Relaxed surfaces of GaAl3Te6 (P21)

Miller indices refer to the conventional cell with roughly a = 7.2 Å, b = 12.8 Å, c = 7.0 Å, beta = 90.2°. A slab's termination, or an adsorbate's site, needn't be the most stable one. Unless it was free, the lattice is the bulk crystal's, which may come from another functional.

A (001) slab (12 Al, 4 Ga and 24 Te atoms), relaxed in r2SCAN+rVV10:
40
Lattice="7.1984 0 0 0 12.8968 0 0 0 25.6459" pbc="T T F"
Te 6.635 6.548 7.108
Te 3.044 8.509 7.121
Te 3.145 4.223 7.541
Te 6.677 2.236 7.553
Te 6.739 10.832 7.573
Te 3.088 12.818 7.569
Al 0.585 4.45 8.243
Al 4.182 10.604 8.273
Al 4.262 6.495 8.361
Ga 0.666 8.545 8.37
Al 3.096 0.061 10.114
Ga 6.691 2.075 10.101
Al 3.188 4.132 10.216
Al 6.785 10.921 10.246
Te 0.629 4.359 10.917
Te 4.266 6.363 10.909
Te 0.68 8.69 10.923
Te 4.224 10.69 10.948
Te 0.737 0.109 11.382
Te 4.33 2.051 11.367
Te 6.696 6.557 14.264
Te 3.103 8.499 14.279
Te 6.753 2.242 14.723
Te 3.209 4.242 14.698
Te 6.804 10.807 14.729
Te 3.167 12.811 14.737
Al 0.648 4.473 15.4
Al 4.245 10.581 15.43
Al 4.337 6.51 15.532
Ga 0.741 8.523 15.544
Al 3.17 0.047 17.285
Ga 6.767 2.096 17.276
Al 3.251 4.156 17.373
Al 6.848 10.899 17.403
Te 0.694 4.384 18.073
Te 4.345 6.369 18.077
Te 0.755 8.685 18.093
Te 4.288 10.671 18.105
Te 0.798 0.099 18.538
Te 4.389 2.061 18.525
